Relaxed structures from a DFT study of the etch step *MoI3 + *I → MoI4(g) (the Mo is an adatom, and takes I from the terrace) on Mo(110) with 3.6 I per nm² on its terrace

They can include metastable forms and reference structures, such as a clean host or a free molecule. Learned potentials proposed many of the starting structures, and made any amorphous part.

A slab (7 I and 65 Mo atoms), relaxed in r2SCAN+rVV10 with the first 32 atoms held:
72
Lattice="10.8912 0 0 -3.6304 10.2683 0 0 0 22.5" pbc="T T F"
Mo 0.908 1.284 6
Mo 3.63 1.284 6
Mo 6.353 1.284 6
Mo 9.076 1.284 6
Mo 0 3.851 6
Mo 2.723 3.851 6
Mo 5.446 3.851 6
Mo 8.168 3.851 6
Mo -0.908 6.418 6
Mo 1.815 6.418 6
Mo 4.538 6.418 6
Mo 7.261 6.418 6
Mo -1.815 8.985 6
Mo 0.908 8.985 6
Mo 3.63 8.985 6
Mo 6.353 8.985 6
Mo 0 0 8.223
Mo 2.723 0 8.223
Mo 5.446 0 8.223
Mo 8.168 0 8.223
Mo -0.908 2.567 8.223
Mo 1.815 2.567 8.223
Mo 4.538 2.567 8.223
Mo 7.261 2.567 8.223
Mo -1.815 5.134 8.223
Mo 0.908 5.134 8.223
Mo 3.63 5.134 8.223
Mo 6.353 5.134 8.223
Mo -2.723 7.701 8.223
Mo 0 7.701 8.223
Mo 2.723 7.701 8.223
Mo 5.446 7.701 8.223
Mo 0.903 1.299 10.422
Mo 3.618 1.282 10.449
Mo 6.366 1.282 10.433
Mo 0.003 3.842 10.434
Mo 5.457 3.848 10.44
Mo 8.163 3.843 10.435
Mo -0.914 6.411 10.439
Mo 4.536 6.426 10.433
Mo 7.27 6.43 10.426
Mo 3.625 8.975 10.443
Mo 9.074 1.281 10.463
Mo 2.696 3.857 10.453
Mo 1.829 6.421 10.476
Mo -1.807 8.984 10.456
Mo 0.919 8.975 10.482
Mo 6.351 8.991 10.46
Mo 4.6 2.562 12.546
Mo 8.129 0.033 12.594
Mo 2.653 0.056 12.578
Mo 9.992 2.52 12.577
Mo 7.239 2.578 12.622
Mo 0.897 5.135 12.64
Mo 3.651 5.132 12.635
Mo 6.403 5.112 12.576
Mo 9.039 5.159 12.589
Mo -2.687 7.675 12.601
Mo 5.438 7.731 12.607
Mo 1.825 10.245 12.612
Mo 7.274 10.222 12.589
Mo 1.772 2.558 12.708
Mo -0.038 7.728 12.682
Mo 2.814 7.694 12.721
Mo 2.286 5.04 14.671
I 7.017 8.567 14.949
I 0.297 9.638 14.914
I 8.479 1.669 14.958
I 5.103 4.149 14.953
I -0.513 5.789 15.048
I 1.642 2.498 15.53
I 3.205 7.476 15.572

A slab (7 I and 65 Mo atoms), relaxed in r2SCAN+rVV10 with the first 32 atoms held:
72
Lattice="10.8912 0 0 -3.6304 10.2683 0 0 0 22.5" pbc="T T F"
Mo 0.908 1.284 6
Mo 3.63 1.284 6
Mo 6.353 1.284 6
Mo 9.076 1.284 6
Mo 0 3.851 6
Mo 2.723 3.851 6
Mo 5.446 3.851 6
Mo 8.168 3.851 6
Mo -0.908 6.418 6
Mo 1.815 6.418 6
Mo 4.538 6.418 6
Mo 7.261 6.418 6
Mo -1.815 8.985 6
Mo 0.908 8.985 6
Mo 3.63 8.985 6
Mo 6.353 8.985 6
Mo 0 0 8.223
Mo 2.723 0 8.223
Mo 5.446 0 8.223
Mo 8.168 0 8.223
Mo -0.908 2.567 8.223
Mo 1.815 2.567 8.223
Mo 4.538 2.567 8.223
Mo 7.261 2.567 8.223
Mo -1.815 5.134 8.223
Mo 0.908 5.134 8.223
Mo 3.63 5.134 8.223
Mo 6.353 5.134 8.223
Mo -2.723 7.701 8.223
Mo 0 7.701 8.223
Mo 2.723 7.701 8.223
Mo 5.446 7.701 8.223
Mo 3.629 1.29 10.438
Mo 6.352 1.268 10.425
Mo 2.69 3.822 10.416
Mo -0.01 3.86 10.434
Mo 5.465 3.864 10.433
Mo 8.175 3.857 10.449
Mo -0.881 6.415 10.44
Mo 1.826 6.394 10.441
Mo 4.538 6.45 10.447
Mo -1.818 8.971 10.439
Mo 3.643 9.001 10.44
Mo 0.905 1.276 10.476
Mo 9.084 1.294 10.476
Mo 7.245 6.409 10.454
Mo 0.898 8.989 10.465
Mo 6.353 8.987 10.455
Mo 5.425 0.04 12.573
Mo 4.57 2.53 12.608
Mo 1.737 2.602 12.563
Mo 7.206 2.602 12.554
Mo -1.794 5.109 12.554
Mo 3.657 5.064 12.553
Mo -2.712 7.702 12.588
Mo 0.035 7.681 12.568
Mo 5.468 7.682 12.646
Mo 7.27 10.223 12.563
Mo 8.165 0.01 12.693
Mo -0.898 2.546 12.681
Mo 0.924 5.149 12.716
Mo 6.341 5.138 12.699
Mo 2.744 7.745 12.688
Mo -0.908 10.252 12.717
Mo 3.403 6.311 14.526
I 3.14 1.849 14.903
I 7.925 3.992 14.881
I -1.29 8.392 14.937
I 9.971 0.813 15.005
I 2.719 9.418 15.038
I 5.856 7.087 15.438
I 1.095 5.205 15.568

A slab (3 I and 64 Mo atoms), relaxed in r2SCAN+rVV10 with the first 32 atoms held:
67
Lattice="10.8912 0 0 -3.6304 10.2683 0 0 0 22.5" pbc="T T F"
Mo 0.908 1.284 6
Mo 3.63 1.284 6
Mo 6.353 1.284 6
Mo 9.076 1.284 6
Mo 0 3.851 6
Mo 2.723 3.851 6
Mo 5.446 3.851 6
Mo 8.168 3.851 6
Mo -0.908 6.418 6
Mo 1.815 6.418 6
Mo 4.538 6.418 6
Mo 7.261 6.418 6
Mo -1.815 8.985 6
Mo 0.908 8.985 6
Mo 3.63 8.985 6
Mo 6.353 8.985 6
Mo 0 0 8.223
Mo 2.723 0 8.223
Mo 5.446 0 8.223
Mo 8.168 0 8.223
Mo -0.908 2.567 8.223
Mo 1.815 2.567 8.223
Mo 4.538 2.567 8.223
Mo 7.261 2.567 8.223
Mo -1.815 5.134 8.223
Mo 0.908 5.134 8.223
Mo 3.63 5.134 8.223
Mo 6.353 5.134 8.223
Mo -2.723 7.701 8.223
Mo 0 7.701 8.223
Mo 2.723 7.701 8.223
Mo 5.446 7.701 8.223
Mo 3.637 1.301 10.433
Mo 6.355 1.264 10.448
Mo 0.001 3.869 10.433
Mo 2.722 3.852 10.447
Mo 4.54 6.417 10.449
Mo 7.254 6.406 10.439
Mo 3.614 8.978 10.428
Mo 0.91 1.282 10.46
Mo 9.074 1.283 10.465
Mo 5.45 3.849 10.464
Mo 8.171 3.848 10.472
Mo -0.898 6.427 10.451
Mo 1.811 6.421 10.454
Mo -1.815 8.985 10.458
Mo 0.9 8.989 10.47
Mo 6.347 8.986 10.454
Mo 2.719 0.03 12.608
Mo 5.466 0 12.577
Mo 8.152 0.018 12.617
Mo -0.864 2.541 12.613
Mo 1.825 2.569 12.578
Mo 4.526 2.571 12.579
Mo 7.214 2.599 12.622
Mo -1.791 5.08 12.6
Mo 0.893 5.13 12.592
Mo 3.621 5.131 12.586
Mo 6.283 5.187 12.626
Mo 0.065 7.655 12.634
Mo 2.717 7.708 12.583
Mo 5.447 7.701 12.57
Mo 8.142 7.725 12.573
Mo -3.614 10.252 12.627
I 9.581 0.854 14.943
I 7.593 4.343 14.931
I -1.331 8.637 14.894

A molecule (4 I and 1 Mo atoms, net moment 2 μB), relaxed in r2SCAN+rVV10:
5
pbc="F F F"
Mo 0.001 0 0.001
I 2.008 0.986 1.277
I -2.155 0.384 1.357
I -0.212 1.155 -2.29
I 0.357 -2.526 -0.345

A slab (7 I and 65 Mo atoms), relaxed in r2SCAN+rVV10 with the first 32 atoms held:
72
Lattice="10.8912 0 0 -3.6304 10.2683 0 0 0 22.5" pbc="T T F"
Mo 0.908 1.284 6
Mo 3.63 1.284 6
Mo 6.353 1.284 6
Mo 9.076 1.284 6
Mo 0 3.851 6
Mo 2.723 3.851 6
Mo 5.446 3.851 6
Mo 8.168 3.851 6
Mo -0.908 6.418 6
Mo 1.815 6.418 6
Mo 4.538 6.418 6
Mo 7.261 6.418 6
Mo -1.815 8.985 6
Mo 0.908 8.985 6
Mo 3.63 8.985 6
Mo 6.353 8.985 6
Mo 0 0 8.223
Mo 2.723 0 8.223
Mo 5.446 0 8.223
Mo 8.168 0 8.223
Mo -0.908 2.567 8.223
Mo 1.815 2.567 8.223
Mo 4.538 2.567 8.223
Mo 7.261 2.567 8.223
Mo -1.815 5.134 8.223
Mo 0.908 5.134 8.223
Mo 3.63 5.134 8.223
Mo 6.353 5.134 8.223
Mo -2.723 7.701 8.223
Mo 0 7.701 8.223
Mo 2.723 7.701 8.223
Mo 5.446 7.701 8.223
Mo 0.919 1.294 10.444
Mo 3.603 1.271 10.438
Mo 6.34 1.299 10.448
Mo 9.064 1.262 10.427
Mo 0 3.851 10.443
Mo 5.445 3.85 10.433
Mo -0.919 6.406 10.444
Mo 1.827 6.439 10.427
Mo 4.551 6.402 10.448
Mo 7.289 6.429 10.438
Mo -1.815 8.985 10.426
Mo 2.724 3.837 10.47
Mo 8.167 3.864 10.469
Mo 0.903 8.991 10.457
Mo 3.63 8.985 10.456
Mo 6.358 8.978 10.457
Mo 9.964 2.543 12.547
Mo 0.927 5.158 12.547
Mo 2.662 0.032 12.596
Mo 8.121 0.027 12.626
Mo -2.662 7.669 12.596
Mo 0.008 7.74 12.598
Mo 2.77 7.674 12.625
Mo 5.422 7.748 12.581
Mo 1.839 10.222 12.581
Mo 7.253 10.23 12.598
Mo 7.311 2.485 12.673
Mo 1.777 2.572 12.676
Mo 4.534 2.585 12.664
Mo -1.777 5.129 12.676
Mo 6.358 5.116 12.664
Mo 3.58 5.215 12.673
Mo 5.447 3.85 14.524
I 0.001 3.851 14.842
I 1.42 8.561 14.935
I 5.842 9.407 14.935
I 3.074 1.545 14.976
I 7.816 6.153 14.975
I 7.326 2.198 15.556
I 3.566 5.501 15.556

A slab (7 I and 65 Mo atoms), relaxed in r2SCAN+rVV10 with the first 32 atoms held:
72
Lattice="10.8912 0 0 -3.6304 10.2683 0 0 0 22.5" pbc="T T F"
Mo 0.908 1.284 6
Mo 3.63 1.284 6
Mo 6.353 1.284 6
Mo 9.076 1.284 6
Mo 0 3.851 6
Mo 2.723 3.851 6
Mo 5.446 3.851 6
Mo 8.168 3.851 6
Mo -0.908 6.418 6
Mo 1.815 6.418 6
Mo 4.538 6.418 6
Mo 7.261 6.418 6
Mo -1.815 8.985 6
Mo 0.908 8.985 6
Mo 3.63 8.985 6
Mo 6.353 8.985 6
Mo 0 0 8.223
Mo 2.723 0 8.223
Mo 5.446 0 8.223
Mo 8.168 0 8.223
Mo -0.908 2.567 8.223
Mo 1.815 2.567 8.223
Mo 4.538 2.567 8.223
Mo 7.261 2.567 8.223
Mo -1.815 5.134 8.223
Mo 0.908 5.134 8.223
Mo 3.63 5.134 8.223
Mo 6.353 5.134 8.223
Mo -2.723 7.701 8.223
Mo 0 7.701 8.223
Mo 2.723 7.701 8.223
Mo 5.446 7.701 8.223
Mo 3.627 1.298 10.422
Mo 6.341 1.283 10.449
Mo 9.089 1.282 10.433
Mo -0.005 3.843 10.435
Mo 2.726 3.843 10.435
Mo 8.18 3.847 10.44
Mo -0.898 6.429 10.427
Mo 1.809 6.411 10.44
Mo 7.26 6.426 10.431
Mo 6.348 8.975 10.443
Mo 0.905 1.28 10.462
Mo 5.419 3.857 10.453
Mo 4.551 6.421 10.476
Mo -1.817 8.99 10.461
Mo 0.916 8.984 10.456
Mo 3.641 8.977 10.481
Mo 7.321 2.562 12.547
Mo 10.851 0.034 12.594
Mo 5.375 0.057 12.58
Mo 1.823 2.519 12.578
Mo 9.962 2.579 12.623
Mo -1.767 5.114 12.577
Mo 3.621 5.134 12.641
Mo 6.374 5.132 12.634
Mo 0.87 5.16 12.591
Mo -2.728 7.729 12.608
Mo 0.037 7.674 12.601
Mo -0.895 10.222 12.589
Mo 4.548 10.246 12.61
Mo 4.494 2.556 12.708
Mo 2.686 7.726 12.684
Mo 5.537 7.696 12.717
Mo 5.016 5.041 14.672
I -1.143 8.57 14.948
I 3.024 9.633 14.912
I 0.312 1.667 14.957
I 7.831 4.144 14.953
I 2.215 5.789 15.049
I 4.369 2.499 15.531
I 5.942 7.48 15.565

A slab (7 I and 65 Mo atoms), relaxed in r2SCAN+rVV10 with the first 32 atoms held:
72
Lattice="10.8912 0 0 -3.6304 10.2683 0 0 0 22.5" pbc="T T F"
Mo 0.908 1.284 6
Mo 3.63 1.284 6
Mo 6.353 1.284 6
Mo 9.076 1.284 6
Mo 0 3.851 6
Mo 2.723 3.851 6
Mo 5.446 3.851 6
Mo 8.168 3.851 6
Mo -0.908 6.418 6
Mo 1.815 6.418 6
Mo 4.538 6.418 6
Mo 7.261 6.418 6
Mo -1.815 8.985 6
Mo 0.908 8.985 6
Mo 3.63 8.985 6
Mo 6.353 8.985 6
Mo 0 0 8.223
Mo 2.723 0 8.223
Mo 5.446 0 8.223
Mo 8.168 0 8.223
Mo -0.908 2.567 8.223
Mo 1.815 2.567 8.223
Mo 4.538 2.567 8.223
Mo 7.261 2.567 8.223
Mo -1.815 5.134 8.223
Mo 0.908 5.134 8.223
Mo 3.63 5.134 8.223
Mo 6.353 5.134 8.223
Mo -2.723 7.701 8.223
Mo 0 7.701 8.223
Mo 2.723 7.701 8.223
Mo 5.446 7.701 8.223
Mo 3.647 1.297 10.419
Mo 6.357 1.28 10.419
Mo 2.7 3.843 10.44
Mo -0.006 3.859 10.431
Mo 7.24 6.404 10.437
Mo -1.821 8.983 10.436
Mo 3.636 8.997 10.426
Mo 0.896 1.271 10.456
Mo 9.091 1.278 10.475
Mo 5.443 3.85 10.453
Mo 8.177 3.853 10.456
Mo -0.887 6.422 10.457
Mo 1.821 6.398 10.458
Mo 4.518 6.451 10.452
Mo 0.909 8.979 10.456
Mo 6.363 8.989 10.462
Mo 2.738 0 12.533
Mo 8.151 7.683 12.543
Mo 5.417 0.031 12.624
Mo 8.19 0.018 12.584
Mo -0.854 2.536 12.59
Mo 4.591 2.526 12.594
Mo 1.826 2.599 12.593
Mo 7.237 2.606 12.597
Mo 3.588 5.118 12.646
Mo 9.058 5.095 12.616
Mo 6.315 5.151 12.588
Mo -0.011 7.694 12.621
Mo 0.846 5.133 12.671
Mo 5.445 7.664 12.696
Mo 2.736 7.767 12.654
Mo -3.597 10.243 12.693
Mo 2.943 6.412 14.655
I 7.566 4.22 14.93
I -1.762 8.951 14.857
I 9.58 0.985 14.952
I 3.413 3.397 14.983
I 2.236 9.215 15.166
I 0.393 5.622 15.446
I 5.418 7.275 15.567
